Relaxed structures: Cu4Hf2Se5S

In Cu4Hf2Se5S, every Cu atom was replaced by Li, Ag or Au. Each began in the structure of Cu4Hf2Se5S, and the atoms and the lattice relaxed within its symmetry.

Cu4Hf2Se5S (Pm), relaxed in PBEsol (GPAW):
{"group": "Pm", "cell": {"a": 6.285, "b": 3.754, "c": 10.259, "beta": 91.24}, "sites": [["Cu", "1a", 0.3501, 0, 0.7352], ["Cu", "1a", 0.9763, 0, 0.5931], ["Cu", "1b", 0.0115, 0.5, 0.4072], ["Cu", "1b", 0.6472, 0.5, 0.2528], ["Hf", "1a", 0.9879, 0, 0.1754], ["Hf", "1b", 0.0092, 0.5, 0.8263], ["S", "1b", 0.7916, 0.5, 0.0549], ["Se", "1a", 0.2398, 0, 0.9526], ["Se", "1a", 0.7288, 0, 0.7621], ["Se", "1a", 0.7477, 0, 0.3928], ["Se", "1b", 0.2412, 0.5, 0.6044], ["Se", "1b", 0.2686, 0.5, 0.2432]]}
